Relaxed point defects in TaBe4N4 (P63/mmc)

Each is one defect in a periodic cell, named by the atoms that it adds and removes. Nearby atoms may have rearranged, and its site needn't be the most stable one. Unless it was free, the lattice is the bulk crystal's, which may come from another functional.

Cu in place of one Be atom (Be71CuN72Ta18, net moment 4.7 μB), relaxed in r2SCAN:
162
Lattice="-8.6979 0 0 4.3489 -7.5326 0 0 0 19.6029" pbc="T T T"
Be 0.052 -6.734 0.653
Be 2.847 -6.734 0.653
Be 1.45 -4.185 0.68
Be -4.341 -4.12 0.653
Be -1.457 -4.12 0.653
Be -5.739 -1.7 0.653
Be -2.899 -1.674 0.682
Be -0.06 -1.7 0.653
Cu -2.899 -6.696 0.907
N -4.504 -5.769 1.117
N -1.295 -5.769 1.117
N 1.45 -5.846 1.074
N -5.809 -3.354 1.074
N 0.011 -3.354 1.074
N -2.899 -3.344 1.07
N -7.248 -1.016 1.117
N -4.346 -0.839 1.07
N -1.453 -0.839 1.07
Be 1.45 -5.853 2.679
Be -4.441 -5.806 2.74
Be -1.358 -5.806 2.74
Be -5.804 -3.351 2.679
Be 0.005 -3.351 2.679
Be -2.899 -3.333 2.666
Be -7.248 -0.943 2.74
Be -4.336 -0.844 2.666
Be -1.462 -0.844 2.666
N -2.899 -6.696 3.477
N 0.009 -6.687 3.52
N 2.891 -6.687 3.52
N -4.36 -4.181 3.52
N -1.438 -4.181 3.52
N 1.45 -4.185 3.528
N -5.801 -1.685 3.52
N -2.899 -1.674 3.51
N 0.003 -1.685 3.52
Ta -2.899 -5.021 4.9
Ta 0 -5.022 4.923
Ta 2.9 -5.022 4.923
Ta -4.346 -2.509 4.908
Ta -1.453 -2.509 4.908
Ta 1.45 -2.51 4.923
Ta -5.798 0 4.9
Ta -2.899 -0.003 4.908
Ta 0 0 4.9
N -2.899 -6.696 6.289
N 0 -6.696 6.296
N 2.899 -6.696 6.296
N -4.348 -4.184 6.296
N -1.45 -4.184 6.296
N 1.45 -4.185 6.304
N -5.798 -1.674 6.296
N -2.899 -1.674 6.292
N -0.001 -1.674 6.296
Be -4.344 -5.862 7.132
Be -1.455 -5.862 7.132
Be 1.45 -5.863 7.139
Be -2.899 -3.352 7.133
Be -5.795 -3.346 7.139
Be -0.004 -3.346 7.139
Be -7.248 -0.831 7.132
Be -4.353 -0.835 7.133
Be -1.446 -0.835 7.133
N -4.348 -5.859 8.729
N -1.45 -5.859 8.729
N 1.45 -5.859 8.733
N -5.798 -3.347 8.733
N -2.899 -3.348 8.73
N -0.001 -3.347 8.733
N -7.248 -0.836 8.729
N -4.349 -0.837 8.73
N -1.449 -0.837 8.73
Be -2.899 -6.696 9.12
Be -0.001 -6.695 9.12
Be 2.9 -6.695 9.12
Be -4.349 -4.185 9.12
Be -1.45 -4.185 9.12
Be 1.45 -4.185 9.121
Be -5.799 -1.673 9.12
Be -2.899 -1.674 9.118
Be 0.001 -1.673 9.12
Be -4.348 -5.859 10.49
Be -1.45 -5.859 10.49
Be 1.45 -5.859 10.49
Be -5.798 -3.348 10.49
Be -2.899 -3.348 10.489
Be 0 -3.348 10.49
Be -7.248 -0.836 10.49
Be -4.349 -0.837 10.489
Be -1.45 -0.837 10.489
N -2.899 -6.696 10.878
N -0.001 -6.695 10.878
N 2.9 -6.695 10.878
N -4.349 -4.186 10.878
N -1.45 -4.186 10.878
N 1.45 -4.185 10.879
N -5.799 -1.673 10.878
N -2.899 -1.674 10.876
N 0.001 -1.673 10.878
Be -2.899 -6.696 12.475
Be -0.001 -6.695 12.474
Be 2.9 -6.695 12.474
Be -4.349 -4.186 12.474
Be -1.45 -4.186 12.474
Be 1.45 -4.185 12.476
Be -5.8 -1.673 12.474
Be -2.899 -1.674 12.472
Be 0.001 -1.673 12.474
N -4.348 -5.859 13.315
N -1.451 -5.859 13.315
N 1.45 -5.857 13.315
N -5.8 -3.349 13.315
N -2.899 -3.35 13.31
N 0.002 -3.349 13.315
N -7.248 -0.835 13.315
N -4.35 -0.836 13.31
N -1.448 -0.836 13.31
Ta -5.797 -5.023 14.703
Ta -2.899 -5.018 14.699
Ta -0.002 -5.023 14.703
Ta -7.248 -2.509 14.703
Ta -4.348 -2.51 14.695
Ta -1.451 -2.51 14.695
Ta -5.796 -0.002 14.699
Ta -2.899 -0.001 14.695
Ta -0.003 -0.002 14.699
N -4.34 -5.864 16.099
N -1.459 -5.864 16.099
N 1.45 -5.861 16.085
N -5.797 -3.347 16.085
N -2.899 -3.347 16.083
N -0.002 -3.347 16.085
N -7.248 -0.827 16.099
N -4.349 -0.837 16.083
N -1.45 -0.837 16.083
Be -2.899 -6.696 16.91
Be 0.012 -6.704 16.921
Be 2.887 -6.704 16.921
Be -4.348 -4.17 16.921
Be -1.451 -4.17 16.921
Be 1.45 -4.185 16.917
Be -5.785 -1.68 16.921
Be -2.899 -1.674 16.92
Be -0.013 -1.68 16.921
N 0.007 -6.697 18.516
N 2.892 -6.697 18.516
N -4.351 -4.178 18.516
N -1.447 -4.178 18.516
N 1.45 -4.185 18.509
N -5.794 -1.679 18.516
N -2.899 -1.674 18.51
N -0.005 -1.679 18.516
N -2.899 -6.696 18.57
Be -4.408 -5.824 18.857
Be -1.39 -5.824 18.857
Be 1.45 -5.849 18.873
Be -5.807 -3.353 18.873
Be 0.008 -3.353 18.873
Be -2.899 -3.333 18.872
Be -7.248 -0.906 18.857
Be -4.336 -0.845 18.872
Be -1.463 -0.845 18.872

Cu in place of one Ta atom (Be72CuN72Ta17, net moment 0.3 μB), relaxed in r2SCAN:
162
Lattice="-8.6979 0 0 4.3489 -7.5326 0 0 0 19.6029" pbc="T T T"
Be -2.898 -6.695 0.683
Be 0.001 -6.696 0.678
Be 2.9 -6.695 0.684
Be -4.348 -4.188 0.699
Be -1.45 -4.184 0.678
Be 1.452 -4.183 0.679
Be -5.801 -1.671 0.699
Be -2.894 -1.671 0.698
Be 0.001 -1.673 0.684
N -4.347 -5.864 1.086
N -1.442 -5.854 1.064
N 1.444 -5.854 1.063
N 0.001 -3.355 1.063
N -5.798 -3.347 1.08
N -2.898 -3.347 1.081
N -7.252 -0.833 1.086
N -4.348 -0.836 1.081
N -1.443 -0.833 1.086
Be -4.342 -5.942 2.694
Be -1.471 -5.87 2.657
Be 1.468 -5.879 2.655
Be -5.813 -3.357 2.672
Be -2.881 -3.355 2.673
Be -0.009 -3.323 2.655
Be -7.318 -0.79 2.694
Be -4.346 -0.817 2.673
Be -1.382 -0.798 2.696
N -2.844 -6.664 3.487
N 0.001 -6.712 3.515
N 2.843 -6.663 3.485
N -4.354 -4.193 3.546
N -1.461 -4.177 3.514
N 1.477 -4.169 3.525
N -5.807 -1.674 3.547
N -2.884 -1.665 3.539
N 0 -1.739 3.485
Ta -1.466 -7.49 4.887
Ta 1.464 -7.5 4.889
Ta -2.87 -5.052 4.888
Ta 2.875 -5.082 4.884
Ta 0.001 -5.022 4.89
Ta -4.34 -2.507 4.907
Ta -1.417 -2.518 4.89
Ta 1.385 -2.502 4.884
Cu -4.342 -7.529 5.183
N -2.841 -6.662 6.297
N 0.001 -6.707 6.277
N 2.843 -6.666 6.292
N -4.354 -4.206 6.26
N -1.458 -4.179 6.278
N 1.472 -4.172 6.268
N -5.819 -1.667 6.259
N -2.876 -1.66 6.269
N -0.002 -1.737 6.293
Be -1.447 -5.856 7.135
Be 1.443 -5.861 7.135
Be -4.338 -5.846 7.13
Be -5.823 -3.363 7.126
Be -2.872 -3.358 7.127
Be -0.006 -3.352 7.135
Be -7.232 -0.836 7.13
Be -4.345 -0.808 7.126
Be -1.456 -0.842 7.128
N -4.346 -5.857 8.723
N -1.442 -5.854 8.728
N 1.446 -5.855 8.727
N 0.002 -3.353 8.727
N -5.797 -3.347 8.72
N -2.897 -3.347 8.719
N -7.245 -0.836 8.723
N -4.347 -0.835 8.719
N -1.447 -0.835 8.723
Be -2.897 -6.695 9.114
Be 0.002 -6.696 9.12
Be 2.902 -6.694 9.112
Be -4.347 -4.182 9.111
Be -1.449 -4.183 9.12
Be 1.453 -4.183 9.119
Be -5.795 -1.674 9.111
Be -2.898 -1.673 9.111
Be 0.003 -1.672 9.113
Be -4.347 -5.857 10.486
Be -1.446 -5.857 10.489
Be 1.451 -5.857 10.488
Be -5.796 -3.347 10.487
Be -2.898 -3.346 10.487
Be 0.002 -3.348 10.488
Be -7.245 -0.836 10.486
Be -4.347 -0.837 10.487
Be -1.447 -0.836 10.486
N -2.897 -6.695 10.874
N 0.002 -6.697 10.876
N 2.902 -6.694 10.873
N -4.347 -4.182 10.873
N -1.449 -4.182 10.876
N 1.453 -4.183 10.876
N -5.795 -1.674 10.873
N -2.898 -1.673 10.873
N 0.003 -1.672 10.873
Be -2.897 -6.694 12.472
Be 0.002 -6.696 12.474
Be 2.902 -6.694 12.472
Be -4.347 -4.183 12.471
Be -1.449 -4.183 12.474
Be 1.452 -4.183 12.473
Be -5.796 -1.673 12.471
Be -2.897 -1.673 12.471
Be 0.002 -1.672 12.472
N -4.347 -5.857 13.313
N -1.448 -5.858 13.314
N 1.452 -5.858 13.314
N -5.796 -3.346 13.314
N -2.898 -3.346 13.314
N 0.002 -3.346 13.314
N -7.246 -0.836 13.313
N -4.347 -0.836 13.314
N -1.448 -0.836 13.313
Ta -4.347 -7.531 14.701
Ta -1.448 -7.531 14.701
Ta 1.452 -7.531 14.701
Ta -5.797 -5.021 14.701
Ta -2.897 -5.021 14.701
Ta 0.002 -5.02 14.701
Ta -7.247 -2.51 14.701
Ta -4.347 -2.51 14.702
Ta -1.447 -2.51 14.701
N -4.347 -5.857 16.09
N -1.448 -5.858 16.089
N 1.452 -5.858 16.089
N -5.796 -3.346 16.089
N -2.898 -3.346 16.089
N 0.002 -3.346 16.089
N -7.246 -0.836 16.09
N -4.347 -0.837 16.089
N -1.448 -0.836 16.09
Be -2.898 -6.695 16.93
Be 0.002 -6.698 16.928
Be 2.902 -6.695 16.93
Be -4.347 -4.185 16.934
Be -1.451 -4.182 16.928
Be 1.454 -4.182 16.928
Be -5.798 -1.672 16.934
Be -2.896 -1.672 16.934
Be 0.002 -1.672 16.93
N -2.9 -6.696 18.529
N 0.001 -6.699 18.524
N 2.902 -6.696 18.529
N -4.348 -4.185 18.533
N -1.452 -4.182 18.524
N 1.454 -4.182 18.524
N -5.798 -1.672 18.533
N -2.897 -1.672 18.534
N 0.001 -1.671 18.529
Be -4.348 -5.858 18.919
Be -1.446 -5.857 18.912
Be 1.449 -5.857 18.913
Be -5.795 -3.345 18.919
Be -2.901 -3.345 18.92
Be 0.002 -3.349 18.913
Be -7.247 -0.836 18.919
Be -4.348 -0.84 18.92
Be -1.448 -0.836 18.92

Cu in place of one N atom (Be72CuN71Ta18, net moment 1.8 μB), relaxed in r2SCAN:
162
Lattice="-8.6979 0 0 4.3489 -7.5326 0 0 0 19.6029" pbc="T T T"
Be -2.565 -6.912 0.524
Be -4.369 -3.786 0.524
Be 2.591 -6.874 0.572
Be 0.048 -6.735 0.626
Be -1.364 -4.136 0.569
Be -2.91 -1.613 0.626
Be 1.452 -4.183 0.676
Be -5.82 -1.686 0.674
Be 0.003 -1.673 0.676
N 1.441 -5.856 1.088
N -1.472 -5.819 1.088
N -5.802 -3.359 1.07
N -2.876 -3.387 1.088
N 0.014 -3.34 1.07
N -7.259 -0.834 1.07
N -4.358 -0.842 1.052
N -1.451 -0.846 1.088
Cu -3.043 -5.104 2.036
Be -0.946 -5.697 2.595
Be -2.506 -2.992 2.594
Be 1.499 -5.857 2.689
Be -5.808 -3.372 2.67
Be 0.113 -3.283 2.664
Be -4.39 -0.861 2.652
Be -7.273 -0.833 2.67
Be -1.423 -0.795 2.689
Be -4.524 -5.96 3.164
N -3.037 -6.732 3.523
N 0.005 -6.695 3.512
N 2.829 -6.736 3.536
N -4.45 -4.286 3.523
N -1.442 -4.18 3.5
N 1.434 -4.199 3.528
N -5.814 -1.683 3.502
N -2.897 -1.67 3.512
N -0.02 -1.68 3.528
Ta -1.489 -7.528 4.883
Ta -2.913 -5.03 4.934
Ta -0.021 -5.028 4.94
Ta -4.365 -2.547 4.883
Ta -1.466 -2.525 4.94
Ta 1.447 -2.513 4.912
Ta -2.939 -0.023 4.924
Ta 2.828 -5.037 4.982
Ta -0.049 -0.054 4.982
N -2.931 -6.709 6.308
N -0.042 -6.714 6.301
N 2.852 -6.723 6.343
N -4.377 -4.205 6.308
N -1.48 -4.202 6.305
N 1.415 -4.183 6.325
N -5.815 -1.684 6.284
N -2.937 -1.701 6.301
N -0.015 -1.705 6.325
Be -1.469 -5.882 7.144
Be -2.929 -3.353 7.144
Be -5.818 -3.349 7.146
Be -7.259 -0.853 7.146
Be -4.395 -0.864 7.134
Be -4.364 -5.867 7.157
Be 1.417 -5.9 7.159
Be -0.001 -3.349 7.151
Be -1.501 -0.844 7.159
N -4.368 -5.87 8.747
N -1.47 -5.871 8.739
N 1.427 -5.872 8.747
N -5.817 -3.357 8.739
N -2.92 -3.359 8.739
N -0.019 -3.359 8.745
N -1.473 -0.85 8.747
N -7.265 -0.848 8.739
N -4.371 -0.85 8.733
Be -2.919 -6.707 9.131
Be -0.022 -6.71 9.13
Be 2.881 -6.706 9.134
Be -4.368 -4.196 9.131
Be -1.469 -4.196 9.126
Be 1.432 -4.197 9.13
Be -5.818 -1.685 9.13
Be -2.922 -1.686 9.13
Be -0.019 -1.683 9.13
Be -4.366 -5.868 10.5
Be -1.468 -5.868 10.498
Be 1.429 -5.87 10.499
Be -5.816 -3.357 10.499
Be -2.917 -3.359 10.497
Be -0.018 -3.358 10.497
Be -7.265 -0.847 10.499
Be -4.368 -0.848 10.497
Be -1.469 -0.849 10.499
N -2.917 -6.706 10.887
N -0.02 -6.708 10.883
N 2.882 -6.706 10.888
N -4.366 -4.195 10.887
N -1.468 -4.195 10.884
N 1.434 -4.195 10.884
N -5.816 -1.684 10.883
N -2.92 -1.685 10.883
N -0.017 -1.682 10.884
Be -2.913 -6.702 12.482
Be -0.014 -6.704 12.476
Be 2.888 -6.702 12.482
Be -4.361 -4.194 12.482
Be -1.465 -4.194 12.478
Be 1.441 -4.193 12.478
Be -5.811 -1.681 12.476
Be -2.914 -1.681 12.476
Be -0.011 -1.678 12.478
N -4.355 -5.862 13.326
N -1.459 -5.862 13.316
N 1.446 -5.862 13.315
N -5.804 -3.355 13.315
N -2.907 -3.355 13.316
N -0.007 -3.352 13.312
N -7.257 -0.839 13.315
N -4.356 -0.841 13.309
N -1.455 -0.839 13.315
Ta -2.905 -5.025 14.71
Ta -0.005 -5.027 14.694
Ta 2.894 -5.026 14.708
Ta -4.354 -2.512 14.692
Ta -1.457 -2.513 14.694
Ta 1.445 -2.514 14.694
Ta -5.802 -0.004 14.692
Ta -2.905 -0.004 14.691
Ta -0.006 -0.003 14.708
N -4.354 -5.862 16.134
N -1.451 -5.868 16.094
N 1.446 -5.869 16.094
N -5.798 -3.349 16.088
N -2.908 -3.345 16.094
N -0.003 -3.35 16.077
N -7.249 -0.836 16.088
N -4.352 -0.839 16.084
N -1.461 -0.835 16.094
Be -2.864 -6.729 16.908
Be 0.007 -6.709 16.912
Be 2.858 -6.719 16.927
Be -1.417 -4.166 16.887
Be 1.436 -4.181 16.901
Be -4.36 -4.137 16.908
Be -5.801 -1.676 16.908
Be -2.908 -1.661 16.912
Be -0.004 -1.687 16.901
N -2.891 -6.687 18.531
N 0 -6.689 18.51
Be -4.341 -5.854 18.544
N -4.337 -4.182 18.531
N -1.42 -4.168 18.477
N 1.443 -4.182 18.49
N -5.815 -1.684 18.496
N -2.893 -1.678 18.51
N -0.001 -1.681 18.49
N 2.913 -6.687 18.555
Be -1.417 -5.814 18.725
Be -2.844 -3.342 18.725
Be 1.431 -5.813 18.81
Be -5.858 -3.339 18.806
Be 0.038 -3.326 18.838
Be -7.27 -0.892 18.806
Be -1.419 -0.876 18.81
Be -4.371 -0.85 18.845
